Relaxed structures from a DFT study of these cases, among others:
- the reaction Al(CH3)3* → Al vacancy + Al(CH3)3(g) at a top Al atom (originally bonded to 5 F) on α-AlF3(01-12) at its fivefold site
- the reaction Al* + 3 F* + 3 CH4(g) → Al vacancy + Al(CH3)3(g) + 3 HF(g) at a top Al atom (originally bonded to 5 F) on α-AlF3(01-12) at its fivefold site
- the reaction Al* + 3 F* → Al vacancy + AlF3(g) at a top Al atom (originally bonded to 5 F) on α-AlF3(01-12) at its fivefold site
- the reaction Al(CH3)2* + F* + CH4(g) → Al(CH3)3* + HF(g) at a top Al atom (originally bonded to 5 F) on α-AlF3(01-12) at its fivefold site
- gaseous Al(CH3)3
- the vacancy left by removing a top Al atom (originally bonded to 5 F) and 3 F on α-AlF3(01-12) at its fivefold site
- the reaction Al(CH3)2* + F* + Al(CH3)3(g) → Al(CH3)3* + AlF(CH3)2(g) at a top Al atom (originally bonded to 5 F) on α-AlF3(01-12) at its fivefold site
- the reaction Al* + 3 F* + 2 Al(CH3)3(g) → Al vacancy + 3 AlF(CH3)2(g) at a top Al atom (originally bonded to 5 F) on α-AlF3(01-12) at its fivefold site

They can include metastable forms and reference structures, such as a clean host or a free molecule. Learned potentials proposed many of the starting structures, and made any amorphous part.

A slab (Al48C3F141H9), relaxed in r2SCAN+rVV10 with the first 56 atoms held:
201
Lattice="13.872 0 0 0.5614 13.8607 0 0 0 30" pbc="T T F"
F 6.68 0.451 6
F 13.616 0.451 6.001
F 3.353 3.916 6
F 10.285 3.914 6.001
F 6.958 7.379 6.001
F 13.898 7.383 6
F 3.633 10.847 6
F 10.57 10.849 6
F 1.965 0.369 7.363
F 8.901 0.369 7.363
F 3.991 1.794 7.396
F 10.927 1.794 7.397
F 5.574 3.834 7.363
F 12.509 3.834 7.362
F 0.663 5.26 7.395
F 7.6 5.259 7.396
F 2.246 7.3 7.363
F 9.181 7.299 7.362
F 4.272 8.725 7.396
F 11.207 8.725 7.395
F 5.854 10.765 7.363
F 12.791 10.765 7.363
F 0.944 12.19 7.396
F 7.88 12.19 7.396
Al 0.153 0.141 7.579
Al 7.089 0.141 7.579
Al 3.762 3.606 7.579
Al 10.697 3.606 7.58
Al 0.434 7.072 7.579
Al 7.37 7.071 7.579
Al 4.042 10.536 7.579
Al 10.978 10.537 7.579
Al 3.605 0.18 7.966
Al 10.541 0.18 7.967
Al 0.277 3.646 7.966
Al 7.214 3.645 7.967
Al 3.886 7.111 7.966
Al 10.822 7.111 7.965
Al 0.559 10.576 7.966
Al 7.494 10.576 7.966
F 6.93 1.913 8.076
F 13.866 1.913 8.076
F 2.002 3.298 8.083
F 8.938 3.297 8.086
F 3.603 5.378 8.076
F 10.539 5.378 8.075
F 5.611 6.763 8.085
F 12.546 6.763 8.082
F 7.211 8.843 8.075
F 14.147 8.843 8.077
F 2.283 10.227 8.084
F 9.219 10.228 8.083
F 3.883 12.308 8.076
F 10.819 12.308 8.077
F 5.891 13.693 8.084
F 12.827 13.693 8.084
F 0.81 6.804 9.425
F 7.748 6.8 9.413
F 4.418 10.266 9.417
F 1.096 13.737 9.428
F 8.045 13.722 9.411
F 4.102 3.357 9.452
F 11.059 3.354 9.467
F 11.344 10.311 9.452
F 3.286 0.605 9.612
F 10.224 0.581 9.616
F 6.887 4.076 9.605
F 13.859 4.081 9.613
F 3.575 7.518 9.619
F 10.511 7.52 9.611
F 7.19 11.007 9.611
F 14.129 11.004 9.619
F 5.467 0.598 10.846
F 9.051 4.076 10.845
F 12.402 0.586 10.909
F 0.693 2.017 10.911
F 7.629 2.008 10.867
F 11.236 5.487 10.852
F 5.74 7.53 10.86
F 12.676 7.541 10.918
F 0.965 8.947 10.881
F 7.873 8.944 10.861
F 2.412 11.001 10.879
F 4.564 12.41 10.863
F 11.503 12.422 10.95
F 2.119 4.057 10.95
F 4.277 5.465 10.959
F 9.349 11.017 10.954
Al 0.287 0.274 11.138
Al 7.219 0.273 11.112
Al 0.556 7.21 11.133
Al 7.491 7.199 11.122
Al 4.159 10.673 11.128
Al 3.88 3.727 11.204
Al 11.102 10.67 11.209
Al 3.761 0.274 11.333
Al 10.673 0.295 11.338
Al 7.375 3.748 11.325
Al 0.393 3.754 11.337
Al 10.797 3.772 11.277
Al 4.033 7.212 11.348
Al 7.625 10.671 11.334
Al 10.952 7.174 11.352
Al 0.702 10.672 11.357
F 10.661 8.957 11.543
F 3.489 2.017 11.627
F 10.417 2.014 11.614
F 5.615 3.354 11.553
F 12.564 3.39 11.61
F 7.093 5.507 11.604
F 14.045 5.515 11.63
F 2.279 6.886 11.611
F 9.19 6.882 11.608
F 3.769 8.98 11.607
F 12.834 10.339 11.613
F 5.867 10.351 11.595
F 7.366 12.439 11.595
F 14.333 12.438 11.634
F 2.567 13.8 11.616
F 9.488 13.8 11.631
F 6.916 0.749 12.842
F 13.862 0.751 12.882
F 10.534 4.164 12.915
F 7.179 7.671 12.875
F 14.155 7.674 12.876
F 3.859 11.167 12.867
F 4.209 0.004 13.05
F 3.516 4.116 12.97
F 7.946 10.34 13.045
F 10.896 11.162 12.974
F 11.045 0.086 13.131
F 0.721 3.528 13.143
F 7.84 3.5 13.065
F 11.288 6.793 13.078
F 4.476 6.991 13.056
F 1.112 10.397 13.086
F 5.768 4.443 13.727
F 11.633 8.994 13.735
F 8.108 12.513 14.223
F 2.193 0.663 14.321
F 4.414 2.181 14.346
F 2.469 7.64 14.292
F 9.33 7.744 14.444
F 4.593 9.133 14.39
F 1.315 12.528 14.403
Al 0.458 0.393 14.499
Al 7.307 0.374 14.473
F 1.091 5.636 14.519
Al 0.756 7.384 14.501
Al 7.591 7.435 14.523
Al 4.281 10.867 14.511
F 13.003 10.934 14.51
F 6.011 11.091 14.451
F 9.05 0.451 14.647
Al 4.259 3.947 14.611
F 7.809 5.671 14.583
Al 11.279 10.519 14.638
Al 7.168 3.893 14.722
Al 11.221 7.572 14.778
Al 7.782 10.825 14.849
Al 10.861 0.123 14.9
Al 3.942 0.451 14.858
F 7.147 2.068 14.95
Al 0.827 3.821 14.889
Al 4.188 7.398 14.866
F 9.536 10.457 14.93
Al 0.893 10.792 14.941
F 12.693 0.008 15.042
F 5.72 0.073 15.133
F 0.394 2.035 15.15
F 3.908 5.612 15.085
F 5.966 7.109 15.131
F 12.991 7.133 15.057
F 2.691 10.507 15.127
F 4.145 12.515 15.119
F 0.661 8.993 15.202
F 7.414 9.055 15.183
F 2.529 3.592 15.27
H 10.209 5.435 15.314
F 11.161 12.297 15.314
F 8.493 3.812 15.912
F 5.679 3.863 15.868
F 11.332 9.154 15.92
F 10.872 1.37 15.982
F 13.555 4.258 16
C 10.68 6.104 16.045
F 3.607 0.916 16.424
F 3.81 7.804 16.442
F 7.621 11.349 16.428
H 11.546 5.672 16.54
F 0.64 11.265 16.52
H 10.019 6.69 16.69
Al 9.331 4.748 17.235
H 7.456 6.613 17.237
H 11.297 3.193 17.653
C 7.906 5.89 17.928
C 10.477 3.585 18.257
H 7.069 5.289 18.297
H 9.936 2.726 18.661
H 8.261 6.48 18.779
H 10.913 4.121 19.106

A slab (Al48C3F141H9), relaxed in r2SCAN+rVV10 with the first 56 atoms held:
201
Lattice="13.872 0 0 0.5614 13.8607 0 0 0 30" pbc="T T F"
F 6.68 0.451 6
F 13.616 0.451 6.001
F 3.353 3.916 6
F 10.285 3.914 6.001
F 6.958 7.379 6.001
F 13.898 7.383 6
F 3.633 10.847 6
F 10.57 10.849 6
F 1.965 0.369 7.363
F 8.901 0.369 7.363
F 3.991 1.794 7.396
F 10.927 1.794 7.397
F 5.574 3.834 7.363
F 12.509 3.834 7.362
F 0.663 5.26 7.395
F 7.6 5.259 7.396
F 2.246 7.3 7.363
F 9.181 7.299 7.362
F 4.272 8.725 7.396
F 11.207 8.725 7.395
F 5.854 10.765 7.363
F 12.791 10.765 7.363
F 0.944 12.19 7.396
F 7.88 12.19 7.396
Al 0.153 0.141 7.579
Al 7.089 0.141 7.579
Al 3.762 3.606 7.579
Al 10.697 3.606 7.58
Al 0.434 7.072 7.579
Al 7.37 7.071 7.579
Al 4.042 10.536 7.579
Al 10.978 10.537 7.579
Al 3.605 0.18 7.966
Al 10.541 0.18 7.967
Al 0.277 3.646 7.966
Al 7.214 3.645 7.967
Al 3.886 7.111 7.966
Al 10.822 7.111 7.965
Al 0.559 10.576 7.966
Al 7.494 10.576 7.966
F 6.93 1.913 8.076
F 13.866 1.913 8.076
F 2.002 3.298 8.083
F 8.938 3.297 8.086
F 3.603 5.378 8.076
F 10.539 5.378 8.075
F 5.611 6.763 8.085
F 12.546 6.763 8.082
F 7.211 8.843 8.075
F 14.147 8.843 8.077
F 2.283 10.227 8.084
F 9.219 10.228 8.083
F 3.883 12.308 8.076
F 10.819 12.308 8.077
F 5.891 13.693 8.084
F 12.827 13.693 8.084
F 4.094 3.354 9.442
F 0.827 6.802 9.409
F 4.422 10.268 9.42
F 11.361 10.289 9.442
F 1.091 13.733 9.423
F 8.043 13.712 9.41
F 11.055 3.353 9.46
F 7.729 6.834 9.475
F 3.279 0.596 9.61
F 10.215 0.582 9.614
F 6.896 4.066 9.607
F 13.844 4.088 9.605
F 3.603 7.521 9.622
F 10.502 7.592 9.593
F 7.198 10.971 9.625
F 14.109 11.009 9.615
F 5.46 0.582 10.849
F 11.263 5.507 10.794
F 12.693 7.56 10.833
F 12.39 0.583 10.888
F 0.679 2.017 10.898
F 7.622 1.988 10.852
F 2.104 4.058 10.918
F 9.049 4.06 10.854
F 0.96 8.96 10.869
F 2.407 11.008 10.868
F 9.363 10.983 10.918
F 4.558 12.404 10.865
F 4.268 5.462 10.956
F 5.757 7.531 10.963
F 7.89 8.932 10.967
F 11.488 12.417 10.981
Al 0.279 0.279 11.13
Al 7.211 0.267 11.112
Al 0.563 7.214 11.112
Al 4.161 10.67 11.134
Al 3.867 3.724 11.195
Al 11.104 10.66 11.163
Al 3.75 0.268 11.332
Al 10.664 0.317 11.328
Al 7.364 3.725 11.34
Al 0.386 3.759 11.325
Al 10.795 3.795 11.26
Al 7.508 7.181 11.262
Al 10.974 7.188 11.279
Al 0.705 10.682 11.342
Al 4.037 7.21 11.357
Al 7.631 10.659 11.364
F 5.595 3.333 11.525
F 3.47 2.008 11.612
F 10.419 2.034 11.626
F 12.556 3.394 11.589
F 7.101 5.47 11.629
F 14.032 5.524 11.616
F 2.267 6.895 11.593
F 9.256 6.86 11.605
F 3.758 8.986 11.6
F 10.747 8.957 11.644
F 5.871 10.362 11.627
F 12.825 10.356 11.629
F 7.387 12.432 11.594
F 14.319 12.442 11.625
F 2.551 13.796 11.61
F 9.49 13.806 11.634
F 6.903 0.724 12.85
F 14.127 7.69 12.848
F 13.831 0.747 12.872
F 3.456 4.099 12.946
F 10.572 4.265 12.88
F 3.823 11.158 12.869
F 11.459 6.934 13.002
F 7.31 7.569 13.024
F 10.811 11.074 12.958
F 4.744 13.836 13.043
F 11.053 0.11 13.114
F 7.784 3.383 13.061
F 0.698 3.513 13.118
F 4.392 6.991 13.061
F 1.089 10.411 13.076
F 8.036 10.435 13.077
F 5.698 4.37 13.709
F 2.156 0.636 14.299
F 4.344 2.147 14.307
F 9.454 7.609 14.349
F 2.419 7.675 14.335
F 7.793 5.494 14.403
F 1.089 5.623 14.44
F 4.546 9.137 14.429
F 12.924 10.995 14.402
F 5.988 11.102 14.399
F 1.235 12.537 14.429
F 8.138 12.533 14.353
Al 0.428 0.413 14.494
Al 7.283 0.394 14.49
Al 0.72 7.359 14.475
Al 4.252 10.858 14.515
F 9.046 0.537 14.587
Al 4.186 3.925 14.597
Al 11.2 10.789 14.609
Al 7.092 3.884 14.739
Al 11.16 7.252 14.704
Al 3.907 0.442 14.85
Al 7.678 7.286 14.841
F 11.476 9.038 14.844
Al 10.845 0.312 14.864
Al 0.796 3.83 14.866
Al 4.165 7.374 14.875
Al 0.845 10.784 14.907
Al 7.732 10.806 14.888
F 7.13 2.066 15.003
F 3.814 5.595 15.05
F 5.893 7.05 15.048
F 12.957 7.025 15.004
F 5.686 0.078 15.123
F 12.649 0.088 15.055
F 0.37 2.046 15.136
F 0.535 8.992 15.135
F 7.458 9.068 15.087
F 2.63 10.523 15.128
F 4.116 12.502 15.125
F 9.571 10.551 15.153
F 2.482 3.561 15.259
F 11.144 12.461 15.292
F 10.851 1.584 15.902
F 5.511 3.816 15.856
F 13.541 4.29 15.97
F 10.849 6.261 15.982
F 8.077 3.92 16.232
F 3.544 0.891 16.413
F 3.792 7.761 16.461
F 0.47 11.211 16.475
F 7.486 11.292 16.469
H 8.985 6.212 16.626
C 8.056 6.779 16.766
H 7.13 6.239 16.998
H 10.811 4.157 17.547
H 8.208 7.555 17.514
Al 8.344 4.744 17.846
C 10.173 4.435 18.389
H 5.823 4.592 18.395
H 10.622 5.32 18.847
C 6.764 4.47 18.937
H 10.224 3.631 19.129
H 6.757 3.467 19.374
H 6.745 5.173 19.775

A slab (Al48C3F141H9), relaxed in r2SCAN+rVV10 with the first 56 atoms held:
201
Lattice="13.872 0 0 0.5614 13.8607 0 0 0 30" pbc="T T F"
F 6.68 0.451 6
F 13.616 0.451 6.001
F 3.353 3.916 6
F 10.285 3.914 6.001
F 6.958 7.379 6.001
F 13.898 7.383 6
F 3.633 10.847 6
F 10.57 10.849 6
F 1.965 0.369 7.363
F 8.901 0.369 7.363
F 3.991 1.794 7.396
F 10.927 1.794 7.397
F 5.574 3.834 7.363
F 12.509 3.834 7.362
F 0.663 5.26 7.395
F 7.6 5.259 7.396
F 2.246 7.3 7.363
F 9.181 7.299 7.362
F 4.272 8.725 7.396
F 11.207 8.725 7.395
F 5.854 10.765 7.363
F 12.791 10.765 7.363
F 0.944 12.19 7.396
F 7.88 12.19 7.396
Al 0.153 0.141 7.579
Al 7.089 0.141 7.579
Al 3.762 3.606 7.579
Al 10.697 3.606 7.58
Al 0.434 7.072 7.579
Al 7.37 7.071 7.579
Al 4.042 10.536 7.579
Al 10.978 10.537 7.579
Al 3.605 0.18 7.966
Al 10.541 0.18 7.967
Al 0.277 3.646 7.966
Al 7.214 3.645 7.967
Al 3.886 7.111 7.966
Al 10.822 7.111 7.965
Al 0.559 10.576 7.966
Al 7.494 10.576 7.966
F 6.93 1.913 8.076
F 13.866 1.913 8.076
F 2.002 3.298 8.083
F 8.938 3.297 8.086
F 3.603 5.378 8.076
F 10.539 5.378 8.075
F 5.611 6.763 8.085
F 12.546 6.763 8.082
F 7.211 8.843 8.075
F 14.147 8.843 8.077
F 2.283 10.227 8.084
F 9.219 10.228 8.083
F 3.883 12.308 8.076
F 10.819 12.308 8.077
F 5.891 13.693 8.084
F 12.827 13.693 8.084
F 0.806 6.805 9.429
F 7.743 6.804 9.414
F 4.417 10.267 9.417
F 11.342 10.31 9.449
F 1.1 13.734 9.425
F 8.049 13.724 9.409
F 4.104 3.358 9.454
F 11.061 3.354 9.467
F 3.283 0.608 9.612
F 10.217 0.581 9.612
F 6.889 4.076 9.605
F 13.864 4.08 9.614
F 3.573 7.516 9.62
F 10.517 7.511 9.615
F 7.187 11.009 9.61
F 14.129 11.004 9.619
F 5.468 0.603 10.833
F 12.403 0.583 10.897
F 0.7 2.014 10.91
F 7.634 2.012 10.868
F 9.056 4.079 10.851
F 11.236 5.481 10.874
F 5.734 7.533 10.866
F 12.674 7.538 10.929
F 0.961 8.945 10.887
F 7.868 8.948 10.863
F 2.41 11.003 10.877
F 4.563 12.413 10.862
F 11.502 12.421 10.935
F 2.123 4.056 10.955
F 4.277 5.468 10.963
F 9.345 11.019 10.953
Al 0.288 0.273 11.132
Al 7.219 0.277 11.107
Al 0.551 7.208 11.141
Al 7.487 7.204 11.125
Al 4.156 10.676 11.128
Al 3.885 3.73 11.205
Al 11.099 10.668 11.205
Al 3.764 0.277 11.33
Al 10.673 0.289 11.328
Al 0.397 3.752 11.338
Al 7.379 3.754 11.324
Al 10.802 3.765 11.28
Al 7.621 10.675 11.334
Al 4.027 7.215 11.353
Al 10.948 7.173 11.367
Al 0.7 10.67 11.356
F 10.655 8.959 11.54
F 3.495 2.019 11.631
F 10.417 2.003 11.604
F 5.62 3.356 11.559
F 12.571 3.378 11.605
F 7.089 5.51 11.6
F 14.046 5.509 11.635
F 2.275 6.886 11.614
F 9.184 6.882 11.604
F 3.763 8.984 11.608
F 12.832 10.342 11.609
F 5.862 10.357 11.595
F 7.363 12.446 11.59
F 14.334 12.439 11.633
F 2.569 13.802 11.618
F 9.487 13.801 11.636
F 6.903 0.767 12.833
F 13.852 0.751 12.876
F 10.55 4.11 12.928
F 7.167 7.668 12.876
F 14.158 7.667 12.888
F 3.856 11.175 12.869
F 4.231 0.007 13.045
F 3.522 4.123 12.973
F 7.93 10.346 13.046
F 10.896 11.182 12.962
F 11.061 0.086 13.123
F 0.723 3.521 13.148
F 7.849 3.523 13.069
F 11.278 6.8 13.089
F 4.449 6.997 13.066
F 1.118 10.396 13.083
F 5.774 4.469 13.727
F 11.647 9.016 13.722
F 8.07 12.526 14.2
F 2.21 0.671 14.276
F 4.43 2.192 14.344
F 9.333 7.821 14.347
F 2.441 7.617 14.362
F 4.568 9.137 14.383
F 1.331 12.531 14.387
Al 0.486 0.39 14.478
Al 7.291 0.384 14.458
F 1.047 5.628 14.541
Al 0.712 7.381 14.527
Al 7.622 7.452 14.521
Al 4.27 10.871 14.514
F 13.007 10.975 14.475
F 6.001 11.084 14.477
F 9.037 0.438 14.646
Al 4.269 3.958 14.61
F 7.824 5.688 14.612
Al 11.285 10.541 14.625
Al 7.182 3.939 14.72
Al 3.943 0.463 14.849
Al 11.182 7.613 14.777
Al 10.891 0.15 14.887
F 7.18 2.088 14.936
Al 0.834 3.821 14.895
Al 4.192 7.404 14.881
F 9.537 10.509 14.912
Al 0.882 10.796 14.931
Al 7.781 10.835 14.851
F 12.72 0.025 15.063
F 0.421 2.016 15.15
F 3.92 5.615 15.105
F 5.982 7.13 15.123
F 12.943 7.136 15.07
F 2.68 10.515 15.137
F 4.142 12.528 15.115
F 5.718 0.103 15.155
F 0.627 9.007 15.198
F 7.43 9.068 15.2
F 2.539 3.598 15.267
F 11.181 12.33 15.316
H 10.388 2.495 15.465
F 5.699 3.869 15.865
F 10.668 6.49 15.897
F 11.332 9.22 15.903
F 8.48 3.852 15.955
F 13.568 4.184 16.036
C 10.789 1.702 16.111
F 3.569 0.934 16.405
F 7.64 11.387 16.424
F 3.856 7.816 16.465
F 0.621 11.296 16.502
H 11.708 2.023 16.593
H 10.067 1.289 16.832
Al 9.36 3.175 17.374
H 11.392 4.698 17.45
H 7.57 1.29 17.562
C 8.083 1.988 18.231
C 10.623 4.388 18.159
H 10.138 5.301 18.515
H 7.291 2.573 18.711
H 8.545 1.389 19.021
H 11.114 3.922 19.019

A slab (Al48C3F141H9), relaxed in r2SCAN+rVV10 with the first 56 atoms held:
201
Lattice="13.872 0 0 0.5614 13.8607 0 0 0 30" pbc="T T F"
F 6.68 0.451 6
F 13.616 0.451 6.001
F 3.353 3.916 6
F 10.285 3.914 6.001
F 6.958 7.379 6.001
F 13.898 7.383 6
F 3.633 10.847 6
F 10.57 10.849 6
F 1.965 0.369 7.363
F 8.901 0.369 7.363
F 3.991 1.794 7.396
F 10.927 1.794 7.397
F 5.574 3.834 7.363
F 12.509 3.834 7.362
F 0.663 5.26 7.395
F 7.6 5.259 7.396
F 2.246 7.3 7.363
F 9.181 7.299 7.362
F 4.272 8.725 7.396
F 11.207 8.725 7.395
F 5.854 10.765 7.363
F 12.791 10.765 7.363
F 0.944 12.19 7.396
F 7.88 12.19 7.396
Al 0.153 0.141 7.579
Al 7.089 0.141 7.579
Al 3.762 3.606 7.579
Al 10.697 3.606 7.58
Al 0.434 7.072 7.579
Al 7.37 7.071 7.579
Al 4.042 10.536 7.579
Al 10.978 10.537 7.579
Al 3.605 0.18 7.966
Al 10.541 0.18 7.967
Al 0.277 3.646 7.966
Al 7.214 3.645 7.967
Al 3.886 7.111 7.966
Al 10.822 7.111 7.965
Al 0.559 10.576 7.966
Al 7.494 10.576 7.966
F 6.93 1.913 8.076
F 13.866 1.913 8.076
F 2.002 3.298 8.083
F 8.938 3.297 8.086
F 3.603 5.378 8.076
F 10.539 5.378 8.075
F 5.611 6.763 8.085
F 12.546 6.763 8.082
F 7.211 8.843 8.075
F 14.147 8.843 8.077
F 2.283 10.227 8.084
F 9.219 10.228 8.083
F 3.883 12.308 8.076
F 10.819 12.308 8.077
F 5.891 13.693 8.084
F 12.827 13.693 8.084
F 0.81 6.805 9.425
F 7.749 6.799 9.412
F 4.418 10.265 9.416
F 1.096 13.737 9.427
F 8.044 13.723 9.411
F 4.102 3.357 9.452
F 11.059 3.354 9.467
F 11.343 10.311 9.452
F 3.286 0.604 9.612
F 10.222 0.581 9.615
F 6.888 4.076 9.605
F 13.86 4.082 9.613
F 3.575 7.517 9.619
F 10.512 7.521 9.611
F 7.191 11.007 9.611
F 14.13 11.004 9.619
F 5.467 0.597 10.846
F 9.051 4.076 10.846
F 12.4 0.586 10.906
F 0.693 2.018 10.909
F 7.629 2.007 10.869
F 11.237 5.487 10.852
F 5.74 7.529 10.86
F 12.677 7.541 10.919
F 0.965 8.947 10.882
F 7.874 8.944 10.861
F 2.412 11 10.879
F 4.564 12.41 10.863
F 11.503 12.422 10.949
F 2.119 4.058 10.952
F 4.277 5.465 10.96
F 9.349 11.017 10.955
Al 0.286 0.275 11.137
Al 7.218 0.272 11.113
Al 0.556 7.21 11.134
Al 7.491 7.199 11.121
Al 4.159 10.673 11.126
Al 3.88 3.726 11.205
Al 11.102 10.67 11.209
Al 3.76 0.274 11.333
Al 10.671 0.295 11.337
Al 7.375 3.747 11.325
Al 0.393 3.755 11.337
Al 10.797 3.773 11.277
Al 4.033 7.211 11.348
Al 7.626 10.671 11.334
Al 10.953 7.174 11.353
Al 0.702 10.672 11.357
F 10.661 8.957 11.543
F 3.489 2.017 11.627
F 10.416 2.014 11.614
F 5.615 3.353 11.553
F 12.564 3.391 11.609
F 7.093 5.507 11.605
F 14.045 5.515 11.631
F 2.279 6.886 11.611
F 9.19 6.882 11.608
F 3.769 8.979 11.606
F 12.834 10.339 11.612
F 5.867 10.35 11.593
F 7.366 12.439 11.596
F 14.332 12.438 11.633
F 2.566 13.8 11.615
F 9.488 13.8 11.631
F 6.915 0.748 12.844
F 13.858 0.754 12.879
F 10.535 4.165 12.915
F 7.18 7.67 12.874
F 14.156 7.676 12.878
F 3.861 11.165 12.865
F 4.21 0.005 13.05
F 3.516 4.113 12.972
F 7.946 10.34 13.045
F 10.9 11.163 12.974
F 11.043 0.087 13.131
F 0.72 3.53 13.143
F 7.84 3.499 13.066
F 11.289 6.794 13.079
F 4.476 6.989 13.055
F 1.109 10.395 13.086
F 5.767 4.439 13.729
F 11.633 8.995 13.735
F 8.105 12.512 14.228
F 2.19 0.666 14.31
F 2.469 7.642 14.295
F 4.409 2.178 14.359
F 9.331 7.743 14.442
F 4.597 9.129 14.386
F 1.316 12.53 14.387
Al 0.457 0.394 14.495
Al 7.303 0.373 14.475
F 1.089 5.639 14.523
Al 0.756 7.388 14.504
Al 7.592 7.433 14.522
Al 4.283 10.863 14.508
F 13.005 10.934 14.522
F 6.013 11.088 14.453
F 9.046 0.451 14.648
Al 4.257 3.946 14.615
F 7.81 5.669 14.584
Al 11.28 10.519 14.639
Al 7.168 3.892 14.724
Al 11.22 7.572 14.779
Al 7.783 10.822 14.849
Al 10.859 0.123 14.899
Al 3.934 0.446 14.86
Al 0.824 3.822 14.89
Al 4.189 7.397 14.866
F 9.537 10.456 14.929
Al 0.898 10.798 14.942
F 12.692 0.006 15.039
F 7.143 2.068 14.951
F 5.715 0.074 15.138
F 0.392 2.034 15.149
F 3.907 5.612 15.086
F 5.967 7.106 15.129
F 12.99 7.137 15.06
F 2.694 10.502 15.122
F 4.142 12.511 15.112
F 0.663 8.998 15.21
F 7.416 9.052 15.182
F 2.526 3.594 15.273
H 10.209 5.431 15.313
F 11.159 12.297 15.314
F 8.491 3.81 15.914
F 5.678 3.863 15.871
F 11.329 9.152 15.921
F 10.872 1.37 15.981
F 13.548 4.257 15.997
C 10.678 6.102 16.044
F 3.577 0.89 16.427
F 3.816 7.803 16.443
F 7.624 11.339 16.431
H 11.543 5.673 16.542
F 0.668 11.297 16.517
H 10.013 6.686 16.688
Al 9.334 4.741 17.239
H 7.391 6.533 17.231
H 11.312 3.197 17.654
C 7.912 5.88 17.942
C 10.483 3.576 18.254
H 7.123 5.272 18.397
H 9.945 2.708 18.643
H 8.287 6.537 18.733
H 10.906 4.105 19.114
